Relaxed structures from a DFT study of interstitial C near the interface of SiO2 on 4H-SiC(1-100)

They can include metastable forms and reference structures, such as a clean host or a free molecule. Learned potentials proposed many of the starting structures, and made any amorphous part.

A periodic cell (C161H8O138Si224, charge +2), relaxed in HSE06:
531
Lattice="12.3112 10.0772 0 -12.3112 10.0772 0 -0.1149 0.7693 25.09" pbc="T T T"
C -7.696 7.183 0.127
Si -4.686 5.177 0.216
Si 4.519 5.274 0.183
C -4.547 7.079 0.22
C 7.789 7.064 0.169
C 4.59 7.186 0.182
H -9.259 10.026 0.164
H 3.026 10.023 0.198
Si -4.69 15.237 0.176
Si 4.547 15.34 0.186
C 1.479 17.238 0.225
Si 1.474 5.292 0.324
C 1.481 7.179 0.254
Si 1.496 15.334 0.304
Si -1.561 5.155 0.356
C -1.572 7.047 0.386
Si -1.564 15.185 0.395
C -1.553 17.072 0.412
Si 6.164 7.764 1.044
C -6.236 14.655 1.049
Si 3.02 2.783 1.113
C -3.154 4.53 1.127
Si -9.244 7.749 1.121
Si -6.144 7.77 1.063
Si -6.217 12.766 1.144
C -3.17 14.608 1.141
C 6.08 14.651 1.075
Si -0.045 2.644 1.158
Si -3.127 2.688 1.228
C -0.018 4.525 1.176
C 3.028 4.671 1.188
Si 9.216 7.724 1.203
Si -3.097 7.762 1.222
Si -0.033 7.759 1.206
Si 3.045 7.756 1.156
C -9.274 9.619 1.183
C -0.078 9.636 1.214
C 3.037 9.624 1.22
C 6.151 9.648 1.173
C 9.193 9.629 1.159
C -6.147 9.652 1.166
C -3.119 9.655 1.197
Si -0.011 12.707 1.181
Si -3.132 12.763 1.246
Si 3.031 12.845 1.165
Si 6.088 12.769 1.16
C 0.007 14.593 1.175
C 3.043 14.744 1.187
Si -0.03 17.795 1.213
C -0.112 19.684 1.166
C 1.509 2.074 2
Si -10.812 10.265 2.03
Si -7.721 10.277 2.024
C -7.771 12.176 1.997
C 4.555 12.171 2.03
C -1.578 2.068 2.073
Si -4.649 10.264 2.103
Si -1.589 10.26 2.114
Si 1.497 10.262 2.066
Si 4.581 10.271 2.052
Si 7.649 10.26 2.096
Si 10.707 10.258 2.101
C -4.686 12.159 2.077
C -1.569 12.154 2.084
C 1.531 12.155 2.055
C 7.636 12.153 2.06
C 6.158 7.113 2.846
Si -6.201 5.216 2.891
Si -3.129 5.206 2.923
Si 6.113 5.214 2.877
C -6.165 7.114 2.856
C 3.052 7.131 2.934
Si -3.135 15.28 2.928
C 3.055 17.211 2.908
Si -0.029 5.195 2.956
Si 3.044 5.245 2.955
C -3.104 7.102 2.96
C -0.025 7.094 2.956
Si -0.018 15.264 2.959
Si 3.048 15.322 2.956
C -3.102 17.178 2.952
C -0.016 17.169 2.96
Si -1.573 2.701 3.842
Si 1.505 2.702 3.808
C -4.665 4.589 3.803
C -1.584 4.585 3.817
C 1.51 4.589 3.84
C 4.587 4.599 3.804
Si -4.649 7.733 3.82
Si -1.563 7.728 3.849
Si 1.513 7.741 3.842
Si 4.606 7.746 3.791
Si 7.664 7.728 3.818
Si -7.707 7.751 3.784
C -10.82 9.63 3.803
C -7.721 9.639 3.799
C 1.499 9.629 3.838
C 4.595 9.633 3.82
C 7.671 9.618 3.843
C 10.733 9.613 3.845
Si -7.744 12.786 3.796
Si -4.663 12.78 3.838
Si -1.57 12.776 3.846
Si 1.514 12.777 3.835
Si 4.572 12.783 3.817
Si 7.653 12.779 3.833
C -4.669 14.669 3.808
C -1.581 14.665 3.816
C 1.517 14.668 3.847
C 4.585 14.675 3.811
Si -1.564 17.8 3.847
Si 1.52 17.818 3.831
C -4.645 9.621 3.852
C -1.576 9.617 3.864
Si -0.034 0.182 4.72
C -0.032 2.077 4.703
Si -9.267 10.261 4.692
Si -6.191 10.264 4.71
Si -3.109 10.258 4.741
Si -0.032 10.258 4.734
Si 3.047 10.256 4.715
Si 6.124 10.26 4.716
Si 9.202 10.256 4.738
C -9.275 12.156 4.687
C -6.206 12.157 4.689
C -3.114 12.156 4.72
C -0.031 12.156 4.718
C 3.045 12.153 4.709
C 6.117 12.153 4.692
C 9.2 12.151 4.714
Si -4.651 5.225 5.589
Si -1.574 5.224 5.6
Si 1.506 5.223 5.62
Si 4.59 5.226 5.587
C -7.716 7.124 5.568
C -4.645 7.116 5.59
C -1.564 7.113 5.615
C 1.513 7.116 5.618
C 4.603 7.121 5.576
C 7.668 7.117 5.593
Si -4.653 15.302 5.593
Si -1.574 15.301 5.602
Si 1.507 15.303 5.623
Si 4.587 15.305 5.588
C -1.567 17.192 5.614
C 1.513 17.198 5.608
Si -0.036 2.707 6.482
C -3.106 4.593 6.478
C -0.043 4.594 6.495
C 3.053 4.596 6.494
Si -6.179 7.747 6.472
Si -3.104 7.744 6.493
Si -0.03 7.741 6.51
Si 3.062 7.739 6.492
Si 6.136 7.744 6.484
C -9.27 9.633 6.468
C -6.184 9.634 6.476
C -3.1 9.633 6.505
C -0.031 9.629 6.503
C 3.048 9.628 6.487
C 6.134 9.631 6.483
C 9.213 9.63 6.503
Si -9.273 12.784 6.467
Si -6.191 12.783 6.46
Si -3.104 12.784 6.496
Si -0.037 12.784 6.49
Si 3.042 12.781 6.479
Si 6.126 12.78 6.462
Si 9.209 12.782 6.493
C -6.192 14.671 6.468
C -3.107 14.674 6.484
C -0.043 14.675 6.498
C 3.052 14.673 6.495
C 6.12 14.668 6.46
Si -3.106 17.819 6.5
Si -0.032 17.819 6.507
Si 3.059 17.821 6.483
C -0.033 19.707 6.49
Si -7.727 10.264 7.348
C -7.728 12.158 7.321
C -4.651 12.161 7.35
C 4.589 12.154 7.324
C 7.665 12.156 7.349
C -1.56 2.088 7.391
C 1.495 2.081 7.352
Si -10.806 10.265 7.371
Si -4.643 10.267 7.368
Si -1.561 10.268 7.398
Si 1.506 10.262 7.38
Si 4.59 10.259 7.36
Si 7.672 10.263 7.375
Si 10.751 10.267 7.396
C -1.563 12.168 7.396
C 1.495 12.157 7.358
C -6.168 7.12 8.238
Si -6.189 15.306 8.239
Si 6.122 15.305 8.228
Si -3.1 5.231 8.258
Si -0.048 5.228 8.281
Si 3.056 5.226 8.285
C -3.1 7.124 8.265
C -0.036 7.12 8.291
C 3.068 7.119 8.279
C 6.149 7.12 8.255
Si -3.102 15.31 8.268
Si -0.051 15.307 8.284
Si 3.053 15.303 8.281
C -3.103 17.202 8.279
C -0.041 17.2 8.291
C 3.06 17.198 8.265
Si 1.487 2.702 9.124
C -4.654 4.598 9.083
C 1.49 4.591 9.147
Si -7.69 7.738 9.135
Si -4.637 7.755 9.145
C -10.81 9.634 9.148
C -7.718 9.622 9.111
C -4.632 9.64 9.135
C 4.599 9.618 9.126
C 7.682 9.636 9.147
Si -7.72 12.789 9.076
Si -4.648 12.792 9.119
Si 1.486 12.778 9.126
Si 4.594 12.785 9.075
Si 7.666 12.788 9.115
C -4.655 14.681 9.1
C 1.488 14.669 9.147
Si -1.557 2.717 9.182
C -1.582 4.608 9.205
C 4.609 4.601 9.17
Si 1.516 7.746 9.156
Si 4.629 7.736 9.159
Si -1.58 7.753 9.184
Si 7.675 7.752 9.174
C -1.553 9.642 9.173
C 1.503 9.632 9.156
C 10.758 9.641 9.175
Si -1.558 12.796 9.186
C -1.582 14.689 9.213
C 4.608 14.675 9.158
Si -1.583 17.829 9.196
Si 1.513 17.825 9.151
C -9.259 12.129 9.908
C 3.053 12.127 9.904
C 6.112 12.149 9.945
Si -9.251 10.233 10.002
Si 3.061 10.231 10.01
Si -6.184 10.274 9.979
Si -3.094 10.281 10.036
Si 6.131 10.267 9.996
Si 9.218 10.277 10.043
C -6.203 12.157 9.95
C -3.116 12.165 10.013
C 9.199 12.16 10.01
C -0.012 2.103 10.105
Si -0.021 10.275 10.083
C -0.013 12.18 10.106
Si -0.02 20.353 10.081
Si -4.659 5.243 10.825
Si -4.661 15.321 10.85
Si 1.484 5.241 10.916
C -7.646 7.122 10.918
C -4.631 7.142 10.926
C 1.521 7.131 10.932
Si 1.483 15.319 10.914
C 1.518 17.21 10.927
Si 4.653 5.231 10.985
Si -1.591 5.265 11.01
C 4.68 7.125 10.953
C 7.683 7.142 10.972
C -1.6 7.158 10.991
Si -1.592 15.343 11.022
Si 4.65 15.306 10.965
C -1.605 17.237 11.011
Si -9.271 12.785 11.605
Si 3.038 12.784 11.599
C 3.036 4.594 11.738
C -6.173 9.691 11.741
Si -6.241 12.766 11.704
Si 6.071 12.765 11.69
C 3.038 14.672 11.729
C -3.187 4.576 11.763
Si 3.113 7.702 11.778
Si -6.137 7.818 11.814
Si -0.029 7.768 11.807
C -9.236 9.576 11.787
C 3.077 9.576 11.793
C -3.089 9.705 11.822
C 6.144 9.692 11.768
C 9.22 9.706 11.834
Si -3.098 12.773 11.783
Si 9.215 12.776 11.776
C 6.21 14.636 11.826
C -3.187 14.651 11.78
Si -0.026 17.845 11.81
Si 3.112 17.781 11.764
Si -0.008 2.761 11.922
C -0.046 4.655 11.925
Si -3.141 7.829 11.866
Si 6.189 7.822 11.887
C -0.014 9.632 11.878
Si -0.008 12.836 11.923
C -6.101 14.637 11.858
C -0.042 14.734 11.93
Si -3.14 17.908 11.917
C -0.013 19.711 11.88
Si -7.715 10.289 12.636
Si 4.594 10.294 12.644
Si -4.661 10.352 12.643
C 1.622 12.138 12.649
C -7.791 12.178 12.582
C -4.703 12.215 12.619
C 4.521 12.182 12.569
C 7.609 12.224 12.609
C -1.574 2.095 12.706
C 1.622 2.062 12.653
Si -10.736 10.237 12.682
Si 1.572 10.232 12.687
Si 7.653 10.365 12.658
C -1.574 12.172 12.703
Si -1.548 10.301 12.772
Si 10.761 10.301 12.771
O -3.613 4.961 13.112
O -3.608 15.049 13.131
O 3.278 6.928 13.23
O 3.287 17.009 13.217
O -0.075 7.107 13.308
O -0.06 17.188 13.313
Si 2.987 5.338 13.442
O -5.939 7.535 13.445
Si 2.998 15.419 13.43
O -3.356 7.589 13.499
O 6.418 7.587 13.542
Si -5.143 14.536 13.517
Si 7.158 14.536 13.477
Si 0.08 5.513 13.613
Si 0.098 15.593 13.616
O -3.34 17.705 13.57
H -1.648 2.488 13.729
H -1.647 12.557 13.729
O 7.321 12.931 13.85
O 2.135 2.527 13.937
O 2.137 12.61 13.929
O -4.978 12.924 13.862
H -7.675 9.836 14.041
H 4.628 9.853 14.053
Si -8.536 12.864 14.118
Si 3.778 12.867 14.102
O 1.562 5.247 14.184
O 1.729 9.74 14.224
O -10.579 9.753 14.227
O -4.707 9.764 14.16
O 7.628 9.827 14.198
O 1.58 15.332 14.185
O 4.006 4.412 14.315
Si -4.67 8.14 14.31
O -1.484 9.835 14.341
O 10.802 9.799 14.335
O 4.01 14.49 14.305
Si 7.688 8.215 14.421
O -5.7 5.145 14.792
O -0.915 5.103 14.821
O -0.877 15.188 14.84
O -5.643 15.198 14.871
O -8.082 12.183 15.49
O 4.242 12.18 15.464
O 2.803 7.769 15.742
Si 1.77 9.027 15.668
O 2.79 17.845 15.736
Si 1.771 19.112 15.662
O -4.693 7.91 15.91
Si -1.127 9.444 15.87
Si -1.073 19.577 15.858
O 0.24 8.567 15.974
O 0.249 18.635 15.979
O 7.741 8.096 16.066
Si 6.129 15.268 16.32
Si -0.956 4.797 16.406
O -7.226 6.431 16.411
O 5.089 6.431 16.448
Si -0.939 14.803 16.403
Si -6.182 15.265 16.388
O -1.303 13.234 16.515
O -1.339 3.237 16.612
O -2.376 8.743 16.585
O 11.681 10.866 16.571
Si -8.31 7.536 16.789
Si 4.005 7.553 16.818
O 10.062 8.873 16.752
O -10.028 10.103 16.79
O 2.317 10.11 16.76
O -0.818 10.743 16.757
Si -8.079 12.933 16.922
Si 4.255 12.933 16.891
O 5.528 13.902 16.946
O -6.788 13.888 16.991
O 2.982 3.867 17.081
O 0.499 5.027 17.125
O -4.83 5.347 17.129
O -2.131 5.631 17.119
O -7.684 9.03 17.096
O 4.667 9.042 17.075
O 2.994 13.935 17.072
O -2.13 15.625 17.109
Si -3.839 8.466 17.202
O 0.484 15.016 17.213
O -4.864 15.473 17.261
Si 8.634 8.52 17.411
Si -0.585 2.095 17.456
Si -0.606 12.13 17.465
Si -8.707 10.155 17.732
Si 3.639 10.168 17.706
O 0.958 12.485 17.657
O 0.917 2.552 17.813
Si 1.577 4.032 17.834
Si 1.58 13.962 17.818
O -4.544 9.76 17.941
O -8.126 11.654 17.939
O 4.236 11.665 17.906
Si -3.518 5.684 17.951
Si -3.478 15.695 18.004
O 3.273 7.143 18.209
O 3.29 17.164 18.198
O -3.708 7.267 18.314
O 8.219 9.776 18.436
O -3.539 17.295 18.4
O -1.275 1.868 18.904
O -1.214 12.212 18.95
O -3.494 4.563 19.123
O -3.386 14.526 19.137
O -0.592 18.549 19.063
O -9.085 9.537 19.211
O 3.273 9.625 19.191
O 1.909 4.491 19.349
O 1.908 14.262 19.384
Si -8.716 7.98 19.503
Si -4.278 10.313 19.471
Si 3.305 8.041 19.554
O -2.727 9.855 19.618
O -4.391 11.964 19.738
O 7.638 12.167 19.713
C -0.004 18.018 19.836
O -7.19 7.794 19.907
Si 7.794 10.498 19.868
O 4.702 7.686 20.273
Si -3.731 13.406 20.286
Si 8.459 13.53 20.251
Si -1.059 2.309 20.437
O 1.996 7.713 20.405
O -0.685 8.184 20.358
O -5.255 9.472 20.501
O 6.661 9.468 20.475
Si -1.033 12.231 20.551
O 2.588 17.492 20.66
O 0.212 3.192 20.814
Si 1.246 4.438 20.816
Si -1.693 9.397 20.762
O -2.423 3.018 20.905
Si 1.37 14.196 20.892
O 0.39 5.793 21.046
Si -6.097 8.176 21.034
Si 0.566 7.402 21.06
Si 6.002 8.099 21.121
O 8.841 10.607 21.124
O -0.832 10.729 21.106
O -2.377 12.963 21.071
O 0.255 13.069 21.06
O 0.651 15.672 21.122
Si 1.161 17.154 21.219
O -5.255 6.831 21.312
O 6.981 6.798 21.254
O 11.426 10.982 21.277
O -4.565 14.309 21.382
O 7.746 14.378 21.45
O 2.413 4.171 21.936
Si 10.156 10.284 21.938
O -2.194 18.766 21.914
O -2.695 8.987 21.952
O 2.561 14.06 21.991
Si -4.536 15.751 22.14
Si -4.483 5.731 22.218
O -3.029 16.402 22.329
O -3.02 6.433 22.446
O -6.956 8.394 22.382
O 0.697 18.002 22.454
O 0.586 7.923 22.575
O 5.486 8.327 22.624
Si -2.94 7.925 23.108
O 2.908 8.934 23.123
Si -2.792 17.811 23.084
O -9.404 9.043 23.162
Si 2.726 4.524 23.487
Si 2.809 14.515 23.532
Si -7.838 8.949 23.596
O -11.674 10.249 23.609
O 10.288 10.841 23.613
O -5.014 5.501 23.74
Si 1.38 8.788 23.661
Si 4.425 8.92 23.658
O 0.769 10.308 23.71
O -7.321 10.493 23.739
O -5.01 15.572 23.691
Si 1.398 18.863 23.665
O 4.079 5.421 23.761
O 4.88 10.5 23.77
O 4.141 15.443 23.775
O 1.442 5.429 23.911
O -4.334 8.242 23.931
O 8.15 8.21 23.885
O -4.656 10.979 23.878
O -1.816 10.961 23.914
O 7.545 10.956 23.867
O 1.53 15.487 23.874
H -1.602 5.508 24.039
O -1.673 8.175 24.083
H -1.637 15.568 24.063
O -1.552 18.124 24.096
Si -0.341 1.002 24.568
O 2.823 3.266 24.553
Si -0.329 11.113 24.589
Si -6.127 11.198 24.569
Si 6.076 11.198 24.586
Si -3.237 11.288 24.625
Si 8.935 11.252 24.624
O 2.871 13.296 24.616
O -0.229 2.604 24.735
O -0.083 12.729 24.787
O -6.352 12.802 24.755
O 5.928 12.808 24.765
O 9.117 12.846 24.812
O -3.234 12.908 24.831
